Relaxed structures: Pm-3m NdB6(111) on P63/mmc Ti(0001)

1 cell of NdB6(111) on 4 of Ti(0001), with [01-1] along [11-20]; the film is strained by +0.5% and +0.5% in the plane and −0.4% along its normal. The learned potential PET-MAD placed the film on the substrate, for up to three pairs of terminations. DFT then relaxed up to 6 Å on each side of the interface, with the rest of the substrate held and the rest of the film rigid, and the same atoms of each slab alone.

The interface (30 B, 5 Nd and 20 Ti atoms), relaxed in r2SCAN+rVV10:
55
Lattice="5.86 0 0 -2.93 5.0749 0 0 0 34.56" pbc="T T F"
Ti 1.456 0.847 6.521
Ti 4.386 0.847 6.521
Ti -0.009 3.385 6.521
Ti 2.921 3.385 6.521
Ti 0 1.69 8.692
Ti 2.93 1.69 8.692
Ti -1.465 4.228 8.692
Ti 1.465 4.228 8.692
Ti 1.465 0.846 11.051
Ti 4.395 0.846 11.051
Ti 0 3.383 11.051
Ti 2.93 3.383 11.051
Ti -0.003 1.689 13.238
Ti 2.929 1.737 13.4
Ti -1.507 4.201 13.398
Ti 1.503 4.202 13.401
Ti 1.415 0.866 15.524
Ti 4.444 0.864 15.527
Ti 0.001 3.319 15.527
Ti 2.933 3.372 16.405
B 0.001 0.639 17.449
B -0.901 2.201 17.449
B 0.902 2.203 17.448
Nd 0.002 5.063 18.258
B 2.025 2.848 18.555
B 3.836 2.849 18.555
B 2.933 4.419 18.556
B 2.931 2.356 19.992
B -2.047 3.876 19.993
B 2.056 3.879 19.993
Nd 0.001 1.68 20.273
B 2.933 1.004 20.956
B -0.875 4.549 20.956
B 0.887 4.554 20.958
B 2.057 0.487 22.381
B 3.81 0.497 22.381
B 0.01 4.047 22.382
Nd 2.937 3.368 22.815
B 0.878 1.163 23.33
B 4.985 1.179 23.331
B 0.018 2.687 23.331
B 0 0.661 24.773
B -0.872 2.187 24.772
B 0.887 2.179 24.774
Nd 0.013 5.059 25.192
B 2.069 2.865 25.749
B 3.805 2.871 25.745
B 2.933 4.369 25.747
B 2.938 2.375 27.228
B -2.062 3.868 27.227
B 2.078 3.864 27.232
Nd 0.005 1.669 27.551
B 2.941 0.918 27.962
B -0.797 4.595 27.957
B 0.814 4.596 27.96

The strained slab of Pm-3m NdB6(111) alone (30 B and 5 Nd atoms), relaxed in r2SCAN+rVV10:
35
Lattice="5.86 0 0 -2.93 5.0749 0 0 0 24" pbc="T T F"
B -0.007 0.745 6.921
B -0.818 2.146 6.92
B 0.8 2.148 6.922
Nd -0.004 5.059 7.433
B 2.05 2.868 7.691
B 3.791 2.868 7.686
B 2.924 4.378 7.691
B 2.922 2.355 9.144
B -2.056 3.875 9.144
B 2.046 3.879 9.145
Nd -0.002 1.676 9.689
B 2.925 1.007 10.113
B -0.887 4.545 10.114
B 0.88 4.553 10.112
B 2.049 0.486 11.543
B 3.807 0.497 11.541
B 0.003 4.042 11.542
Nd 2.932 3.366 11.98
B 0.872 1.161 12.494
B 4.98 1.177 12.495
B 0.012 2.685 12.495
B -0.006 0.659 13.937
B -0.878 2.185 13.936
B 0.882 2.178 13.938
Nd 0.007 5.057 14.356
B 2.064 2.862 14.913
B 3.799 2.869 14.91
B 2.927 4.367 14.911
B 2.933 2.373 16.392
B -2.068 3.866 16.391
B 2.073 3.861 16.396
Nd -0.001 1.667 16.715
B 2.935 0.916 17.127
B -0.803 4.593 17.121
B 0.808 4.594 17.124
